Relaxed surfaces of Ga7As5Se3 (P213)

Miller indices refer to the conventional cell with roughly a = 11.1 Å. A slab's termination, or an adsorbate's site, needn't be the most stable one. Unless it was free, the lattice is the bulk crystal's, which may come from another functional.

A (110) slab (40 As, 56 Ga and 24 Se atoms), relaxed in r2SCAN+rVV10:
120
Lattice="11.1655 0 0 0 15.7904 0 0 0 29.8715" pbc="T T F"
As 8.605 5.821 6.793
Se 8.353 2.025 7.015
Se 8.359 9.86 7.025
Se 8.366 13.818 6.988
Ga 7.48 7.78 7.5
Ga 7.208 4.11 7.669
Ga 7.374 15.742 7.656
As 5.791 11.83 8.605
As 0.184 0.033 8.72
As 0.181 3.947 8.742
As 0.098 11.841 8.73
Se 11.163 7.891 8.942
Ga 9.898 13.871 8.933
As 5.295 3.64 8.994
Ga 9.811 5.799 9.014
As 5.525 7.915 8.959
Ga 9.761 9.96 8.971
Se 5.428 0.093 9.06
Ga 9.954 1.979 9.064
Ga 4.457 5.817 9.432
Ga 4.422 10.051 9.419
Ga 4.489 13.639 9.456
Ga 1.251 11.9 10.84
Se 2.758 1.982 10.911
Ga 1.215 3.902 10.916
Ga 6.844 3.923 10.941
Ga 6.933 11.828 10.853
As 8.393 13.786 10.919
Ga 1.1 0.078 10.955
As 8.344 1.987 10.981
As 2.661 5.898 11.007
As 8.33 5.894 11.01
Ga 6.971 7.908 11.018
As 2.641 9.867 11.004
As 2.677 13.898 11.005
Ga 1.197 7.866 11.076
Se 8.405 9.88 11.079
Ga 6.992 15.768 11.076
As 5.586 11.812 12.944
Se 11.054 11.779 12.917
Ga 9.824 13.945 12.903
As 5.487 0.031 12.994
Ga 9.787 1.818 12.973
Ga 4.045 2.018 12.951
As 11.061 3.924 12.978
Ga 4.1 5.907 12.981
Ga 9.812 6.031 12.978
As 5.543 7.893 13.014
As 10.901 8.177 12.964
Ga 4.1 9.882 12.972
Ga 4.133 13.773 12.97
Se 5.569 3.936 13.058
As 0.171 15.786 13.192
Ga 1.266 7.89 14.796
Se 8.362 9.871 14.847
Ga 1.363 11.846 14.841
Se 8.251 2.044 14.919
Ga 1.362 3.975 14.903
Se 8.268 5.849 14.935
As 8.352 13.779 14.872
Se 2.686 13.888 14.937
Se 2.668 1.904 14.952
As 2.77 5.959 14.999
Ga 6.945 7.892 15.031
Se 2.78 9.867 15.025
Ga 6.944 15.763 14.969
Ga 6.849 11.848 15.075
As 5.753 3.952 16.679
Se 11.152 0.011 16.813
As 5.479 0.023 16.893
Ga 9.628 1.93 16.921
Ga 4.204 2.129 16.899
As 11.069 3.916 16.878
Ga 9.716 5.965 16.901
As 0.003 7.926 16.928
Ga 9.683 9.856 16.9
As 5.318 11.561 16.907
As 11.126 11.845 16.857
Ga 4.23 13.707 16.893
Ga 9.683 13.831 16.891
Ga 4.242 5.793 16.968
Se 5.472 7.959 16.954
Ga 1.409 3.97 18.796
Se 2.822 9.858 18.793
Ga 6.78 11.872 18.796
Ga 1.261 0.025 18.931
As 2.761 1.961 18.89
Ga 6.683 3.87 18.917
As 8.259 5.84 18.866
As 8.224 9.871 18.867
Ga 1.388 11.83 18.854
As 2.747 13.844 18.862
As 8.244 13.84 18.864
Ga 6.798 0.046 18.956
Se 8.34 1.966 18.96
As 2.81 5.952 18.952
Ga 6.834 7.838 19.031
Ga 1.35 7.91 19.018
Ga 10.072 6.099 20.416
Ga 10.039 13.921 20.439
Ga 10.005 9.687 20.453
Ga 4.371 1.969 20.808
Se 11.011 3.855 20.811
As 10.878 0.307 20.877
Ga 4.315 5.867 20.938
Ga 4.178 9.778 20.901
Se 5.58 11.847 20.929
As 11.107 11.823 20.913
Ga 4.229 13.939 20.857
As 5.764 0.001 21.13
As 5.681 7.897 21.141
As 5.767 3.915 21.151
As 0.208 7.907 21.267
Ga 1.791 3.996 22.216
Ga 1.626 15.628 22.203
Ga 1.897 11.958 22.371
Se 2.777 9.878 22.846
Se 2.77 1.922 22.856
Se 2.783 5.92 22.884
As 3.022 13.917 23.079

A (100) slab (20 As, 28 Ga and 12 Se atoms), relaxed in r2SCAN+rVV10:
60
Lattice="11.1655 0 0 0 11.1655 0 0 0 25.2165" pbc="T T F"
As 7.902 3.479 6.923
As 6.151 5.225 7.024
Se 8.507 8.136 6.996
As 3.984 2.169 7.079
Ga 6.42 1.903 8.239
Ga 4.45 4.173 8.443
Ga 9.762 4.325 8.459
Ga 7.167 6.827 8.512
Ga 0.488 6.15 8.569
Ga 2.244 1.716 8.675
Ga 9.356 9.467 8.665
As 8.154 0.197 9.526
As 2.81 5.619 9.571
As 0.145 8.427 9.643
As 0.151 2.683 9.676
Se 5.613 8.345 9.717
Se 3.025 11.024 9.997
Se 8.444 5.533 10.177
Se 5.723 3.017 10.307
Ga 9.83 1.194 11.101
Ga 1.587 4.159 11.121
Ga 7.047 9.812 11.106
Ga 4.254 6.87 11.19
Ga 9.918 7.13 11.238
Ga 4.288 1.448 11.408
Ga 1.343 9.785 11.372
Se 8.38 2.796 12.443
As 5.696 5.421 12.498
As 0.151 5.597 12.534
As 2.848 8.289 12.596
As 8.431 8.459 12.621
As 0.113 0.161 12.718
As 5.733 11.151 12.683
Se 2.797 2.787 12.774
Ga 9.87 4.135 13.809
Ga 6.925 6.963 13.845
Ga 4.336 9.618 13.979
Ga 9.837 9.878 14.027
Ga 7.17 1.424 14.096
Ga 4.248 4.389 14.116
Ga 1.465 6.936 14.111
Se 0.14 2.566 14.91
Se 2.861 0.049 15.039
Se 8.608 5.725 15.219
As 5.734 2.9 15.54
Se 0.03 8.403 15.5
As 5.728 8.321 15.573
As 8.393 11.129 15.645
As 2.572 5.386 15.69
Ga 7.827 3.867 16.541
Ga 3.773 7.281 16.551
Ga 6.071 10.598 16.648
Ga 1.585 9.921 16.705
Ga 4.179 1.258 16.758
Ga 10.033 1.41 16.774
Ga 0.837 3.68 16.978
As 9.567 3.414 18.137
As 0.569 0.358 18.192
Se 2.924 8.612 18.22
As 2.319 2.103 18.293

A (210) slab (60 As, 84 Ga and 36 Se atoms), relaxed in r2SCAN+rVV10:
180
Lattice="11.1655 0 0 0 24.9668 0 0 0 29.049" pbc="T T F"
Se 8.384 8.816 6.934
As 10.206 13.121 6.924
As 10.591 2.158 7.001
As 2.127 20.688 7.15
Se 8.807 0.647 7.706
Se 5.668 19.037 7.818
As 2.793 24.83 7.861
Se 5.803 6.197 7.968
As 0.181 6.348 8.042
As 0.412 19.057 7.952
Ga 10.124 4.282 8.078
Ga 7.242 10.48 8.133
Ga 0.726 11.888 8.13
Se 2.921 12.652 8.077
Ga 0.073 15.266 8.181
Ga 7.534 20.724 8.17
Ga 1.491 22.779 8.185
As 8.279 12.699 8.35
Ga 4.085 4.893 8.523
Ga 1.176 1.507 8.681
Ga 9.732 8.093 8.763
Ga 3.983 20.59 8.817
Ga 6.961 14.823 9.143
Ga 5.498 16.923 9.052
Ga 10.044 20.65 9.056
Ga 7.467 1.798 9.207
As 5.658 22.354 9.292
As 5.323 9.747 9.362
Se 8.893 16.263 9.367
Se 3.035 16.352 9.419
As 2.464 3.633 9.576
As 11.056 10.075 9.552
As 8.381 3.925 9.678
As 10.809 22.851 9.702
Ga 4.152 24.283 9.809
Ga 4.168 11.801 9.954
Ga 1.48 18.207 10.012
Ga 1.054 5.7 10.245
Ga 6.886 5.783 10.16
Ga 9.513 11.847 10.341
As 5.613 1.156 10.634
Se 2.721 7.532 10.688
Se 11.061 1.2 10.778
As 8.334 7.603 10.777
As 5.505 13.721 10.805
Se 11.156 13.659 10.818
Se 8.331 19.846 10.831
As 2.818 20.032 10.865
Ga 4.186 3.06 11.293
Ga 6.759 9.429 11.29
Ga 1.296 21.926 11.279
Ga 1.295 9.44 11.445
Ga 9.8 15.603 11.448
Ga 6.855 21.782 11.366
Ga 9.894 3.274 11.535
Ga 4.101 15.599 11.517
As 5.66 17.441 11.764
Se 2.91 23.715 11.945
Se 8.309 23.713 11.884
As 5.455 5.046 12
As 2.789 11.275 11.963
As 0.096 17.478 11.968
As 8.198 11.185 12.237
As 0.188 4.974 12.363
Ga 1.454 0.599 12.53
Ga 9.756 6.755 12.599
Ga 4.266 19.244 12.604
Ga 6.837 0.542 12.735
Ga 4.004 6.922 12.665
Ga 6.873 13.147 12.7
Ga 9.873 19.357 12.673
Ga 1.269 12.977 12.835
As 8.344 2.44 13.241
Se 2.739 2.568 13.196
Se 5.548 8.687 13.336
As 11.065 8.715 13.324
As 2.665 14.925 13.334
Se 5.498 21.247 13.32
As 0.059 21.275 13.316
Se 8.435 14.942 13.363
Ga 6.96 16.861 13.737
Ga 9.679 23.085 13.836
Ga 6.936 4.329 13.864
Ga 4.132 10.629 13.874
Ga 1.426 16.915 13.94
Ga 9.813 10.696 14.021
As 11.145 0 14.398
As 5.301 24.708 14.393
Se 2.638 6.168 14.539
Se 8.221 6.315 14.51
As 8.438 18.677 14.494
As 2.855 18.773 14.555
As 5.562 12.483 14.651
As 10.884 12.743 14.656
Ga 4.23 1.787 15.028
Ga 7.009 20.536 15.109
Ga 9.715 1.855 15.175
Ga 1.353 8.154 15.185
Ga 4.096 14.365 15.213
Ga 1.377 20.589 15.312
As 5.483 3.768 15.725
Se 11.131 3.796 15.713
As 5.642 16.176 15.733
Se 11.081 16.203 15.729
Se 2.852 22.509 15.686
As 8.248 22.525 15.715
As 2.762 10.044 15.808
Se 8.322 9.916 15.853
Ga 6.851 24.473 16.214
Ga 1.254 11.942 16.314
Ga 1.291 24.304 16.349
Ga 9.587 5.561 16.384
Ga 4.173 5.728 16.45
Ga 4.291 18.093 16.376
Ga 9.849 18.207 16.444
Ga 7.037 11.885 16.519
As 5.77 7.509 16.686
As 2.615 1.299 16.812
As 11.037 7.438 17.049
As 8.372 1.208 17.086
Se 8.493 13.735 17.104
As 5.679 19.973 17.081
Se 2.726 13.737 17.165
As 0.078 20.009 17.285
Ga 4.311 9.21 17.514
Ga 9.684 21.852 17.532
Ga 6.877 3.043 17.604
Ga 4.217 21.847 17.601
Ga 1.272 15.668 17.682
Ga 1.176 3.055 17.759
Ga 9.768 9.423 17.756
Ga 6.879 15.524 17.77
As 8.401 17.418 18.184
Se 2.748 17.604 18.218
As 11.088 23.73 18.244
Se 5.573 23.791 18.231
As 2.752 4.88 18.272
Se 5.478 11.283 18.271
Se 8.304 4.951 18.361
As 0.03 11.328 18.415
Ga 3.93 0.636 18.708
Ga 6.636 6.783 18.804
Ga 1.304 6.7 18.889
Ga 7.063 19.243 19.037
Ga 9.751 0.683 19.095
Ga 9.735 13.167 19.24
As 5.226 14.6 19.347
As 2.799 8.559 19.371
As 5.474 2.408 19.497
As 8.047 8.85 19.473
Se 8.617 21.098 19.63
As 10.905 2.737 19.687
Se 3.311 21.187 19.682
Ga 1.884 10.686 19.842
As 0.075 15.096 19.757
Ga 1.378 22.627 19.906
Ga 4.462 16.8 19.993
Ga 11.08 20.527 19.997
Ga 9.565 16.86 20.232
Ga 4.149 4.39 20.286
Ga 6.759 10.977 20.368
Ga 9.667 7.591 20.526
As 2.696 24.751 20.699
Ga 6.309 0.595 20.919
Ga 1.659 2.003 20.916
Ga 7.074 14.671 20.864
Ga 1.952 16.726 20.879
Ga 5.655 22.184 20.868
As 5.764 6.136 21.007
Ga 4.542 8.201 20.971
Se 8.503 24.798 20.972
Se 0.22 6.286 21.081
As 5.995 18.393 21.097
As 8.376 12.62 21.188
Se 0.085 18.414 21.231
Se 3.225 11.836 21.343
As 7.71 16.762 21.899
As 5.008 10.325 22.048
Se 2.801 3.668 22.115
As 4.624 24.33 22.125

A (201) slab (60 As, 84 Ga and 36 Se atoms), relaxed in r2SCAN+rVV10 with the first 82 atoms held:
180
Lattice="11.1655 0 0 0 24.9668 0 0 0 28.9316" pbc="T T F"
Se 8.33 1.176 11.341
As 2.832 1.298 11.331
As 0.017 7.482 11.298
As 2.751 13.694 11.287
As 5.566 19.996 11.313
As 5.375 7.212 11.413
Se 8.418 13.759 11.391
As 0.208 20.066 11.599
Ga 6.963 11.851 11.902
Ga 9.879 18.213 11.882
Ga 1.43 24.368 11.928
Ga 9.736 5.619 11.975
Ga 4.202 18.062 11.963
Ga 1.287 11.877 12.072
As 0.049 3.775 12.538
As 2.778 9.972 12.507
Se 8.323 22.535 12.539
Se 5.527 3.81 12.552
As 8.361 10.001 12.631
As 5.632 16.199 12.599
Se 11.11 16.163 12.586
Se 2.741 22.406 12.599
Ga 6.869 8.097 13.066
Ga 9.785 1.911 13.174
Ga 1.381 8.122 13.235
Ga 4.153 14.354 13.163
Ga 7.013 20.572 13.21
Ga 4.296 1.761 13.255
As 5.79 24.874 13.539
Se 2.836 6.215 13.747
As 10.958 12.762 13.724
As 5.6 12.491 13.84
As 8.415 18.675 13.807
Se 2.747 18.797 13.797
As 11.149 24.944 13.825
As 8.334 6.28 13.851
Ga 7.005 4.332 14.44
Ga 4.161 10.587 14.412
Ga 9.876 10.741 14.425
Ga 1.431 16.837 14.394
Ga 4.259 23.238 14.391
Ga 9.735 23.047 14.457
Ga 1.29 4.434 14.555
Ga 6.906 16.899 14.586
As 2.805 2.555 15.04
Se 8.425 14.965 14.996
Se 0.056 21.196 15.003
As 5.534 21.228 15.023
As 8.387 2.439 15.091
As 11.117 8.732 15.107
Se 5.638 8.764 15.128
Se 2.842 14.995 15.135
Ga 1.323 13.062 15.545
Ga 6.873 0.559 15.576
Ga 1.422 0.662 15.691
Ga 9.842 6.722 15.74
Ga 4.152 6.913 15.674
Ga 7.013 13.123 15.737
Ga 4.293 19.219 15.705
Ga 9.743 19.373 15.718
As 5.566 5.016 16.306
Se 8.33 11.163 16.334
As 2.832 11.285 16.324
As 0.017 17.469 16.291
As 2.751 23.681 16.28
As 5.375 17.198 16.407
Se 8.418 23.745 16.384
As 0.208 5.086 16.592
Ga 9.879 3.233 16.876
Ga 1.43 9.388 16.921
Ga 6.963 21.838 16.896
Ga 4.202 3.082 16.957
Ga 9.736 15.606 16.968
Ga 1.287 21.863 17.065
Se 8.323 7.554 17.532
As 0.049 13.762 17.532
Se 5.527 13.797 17.545
As 2.778 19.959 17.5
As 5.632 1.218 17.592
Se 11.11 1.183 17.579
Se 2.741 7.426 17.592
As 8.361 19.988 17.624
Se 1.432 6.188 7.122
As 8.589 0.073 7.265
As 5.698 6.148 7.433
As 3.004 24.841 7.359
Ga 3.565 7.138 7.542
Se 8.425 12.467 7.523
Se 5.578 18.827 7.499
Se 2.049 14.255 7.613
As 10.548 19.502 7.601
Ga 1.3 1.383 7.842
Ga 7.728 23.168 8.293
As 5.773 14.949 8.424
Ga 4.544 16.995 8.542
Ga 10.106 17.243 8.471
As 5.834 2.398 8.613
As 8.534 8.624 8.592
As 10.921 2.862 8.672
Ga 7.352 10.69 8.66
Se 2.825 21.227 8.711
Ga 1.674 23.324 8.657
Ga 4.598 4.451 8.753
As 0.107 14.99 8.834
As 8.66 20.841 8.773
Se 2.751 8.917 8.929
Ga 3.974 13.566 9.234
Ga 9.67 0.756 9.28
Ga 4.309 0.679 9.421
Ga 1.452 6.835 9.43
Ga 9.707 13.05 9.392
Ga 6.94 19.212 9.41
Ga 6.867 7.063 9.511
Ga 1.124 19.533 9.471
Se 5.745 23.602 9.918
Se 8.385 5.014 10.016
Se 0.053 11.233 10.014
As 5.424 11.382 9.957
As 2.708 17.616 10.012
As 8.354 17.323 10.133
As 11.034 23.765 10.141
Se 2.881 5.004 10.403
Ga 1.332 3.107 10.569
Ga 9.674 9.352 10.633
Ga 6.847 15.426 10.566
Ga 6.975 3.11 10.673
Ga 4.369 9.296 10.738
Ga 4.203 21.891 10.677
Ga 1.452 15.674 10.762
Ga 9.841 21.669 10.789
Ga 4.438 11.751 18.128
Ga 6.832 18.131 18.094
Ga 9.754 11.877 18.158
Ga 1.357 18.1 18.191
Ga 4.135 24.36 18.17
Ga 6.915 5.673 18.256
As 5.899 9.87 18.34
Se 2.805 16.15 18.524
As 8.382 3.716 18.747
Se 2.658 3.833 18.717
As 10.924 22.68 18.694
As 11.062 9.872 18.762
As 5.57 22.46 18.822
As 8.214 16.206 18.876
Ga 4.232 8.539 19.439
Ga 1.363 1.878 19.499
Ga 9.732 7.882 19.539
Ga 1.431 14.378 19.491
Ga 4.106 20.574 19.523
Ga 9.843 20.685 19.482
Ga 6.9 1.952 19.575
Ga 6.716 14.351 19.614
As 8.324 12.519 20.138
As 3.343 12.735 20.101
Se 5.57 18.632 20.144
Se 2.844 24.947 20.14
Ga 4.459 4.291 20.235
Ga 7.32 10.307 20.179
As 0.008 18.674 20.178
Se 0.029 6.185 20.279
As 5.576 6.405 20.267
Ga 7.402 22.899 20.331
Ga 10.087 16.532 20.352
Ga 1.234 22.971 20.586
Se 8.217 0.098 20.699
Ga 9.797 4.291 20.713
Ga 0.878 10.919 20.721
Ga 3.815 16.856 20.66
As 3.174 10.446 21.227
Ga 10.497 12.825 21.193
Ga 10.727 0.005 21.283
As 4.849 14.496 21.3
Ga 2.23 18.87 21.284
Se 8.463 8.712 21.411
Se 8.491 21.18 21.423
As 0.126 2.436 21.501
Ga 7.387 4.637 21.512
As 5.692 2.771 21.555
As 0.279 15.001 21.595
As 2.867 21.234 21.559

A (100) slab (20 As, 28 Ga and 12 Se atoms), relaxed in r2SCAN+rVV10:
60
Lattice="11.1655 0 0 0 11.1655 0 0 0 27.6852" pbc="T T F"
As 2.958 2.502 7.999
As 5.28 5.352 8.01
As 0.513 5.858 8.024
Se 8.148 8.187 8.199
Ga 2.799 4.922 8.587
Ga 4.929 3.257 9.164
Ga 6.683 6.776 9.496
Ga 10.381 4.673 9.709
Ga 1.8 1.829 9.918
Ga 8.981 9.492 9.929
Ga 1.044 6.992 10.06
As 7.94 0.243 10.854
Se 8.386 5.42 10.921
As 11.041 2.742 11.039
Se 5.412 8.329 10.99
Se 2.811 11.105 11.021
As 2.733 5.655 11.066
As 10.965 8.677 11.081
Se 5.68 2.841 11.294
Ga 4.129 1.476 12.445
Ga 9.643 7.003 12.388
Ga 6.874 9.778 12.361
Ga 9.588 1.12 12.465
Ga 1.324 4.219 12.454
Ga 4.214 6.903 12.588
Ga 1.223 9.98 12.606
As 5.65 5.274 13.639
Se 8.218 2.821 13.769
As 11.027 5.605 13.836
As 2.656 8.39 13.842
As 8.239 8.358 13.843
As 5.444 11.143 13.85
Se 2.635 2.762 13.916
As 0.067 0.309 14.046
Ga 6.806 6.768 15.079
Ga 9.797 9.846 15.098
Ga 6.906 1.364 15.231
Ga 9.712 4.106 15.24
Ga 4.006 4.463 15.22
Ga 1.292 6.97 15.324
Ga 4.06 9.746 15.298
Se 0.097 2.742 16.391
As 5.458 2.84 16.646
As 5.382 8.071 16.604
As 8.316 11.093 16.619
Se 8.394 5.644 16.665
Se 10.995 8.419 16.695
Se 2.804 0.163 16.765
As 2.357 5.339 16.831
Ga 6.627 9.757 17.625
Ga 7.382 3.753 17.767
Ga 3.398 7.256 17.756
Ga 4.798 0.91 17.976
Ga 1.1 9.973 18.189
Ga 10.511 2.325 18.521
Ga 8.381 0.661 19.098
Se 2.565 8.562 19.486
As 10.863 0.23 19.676
As 8.541 3.08 19.686
As 6.096 10.89 19.662
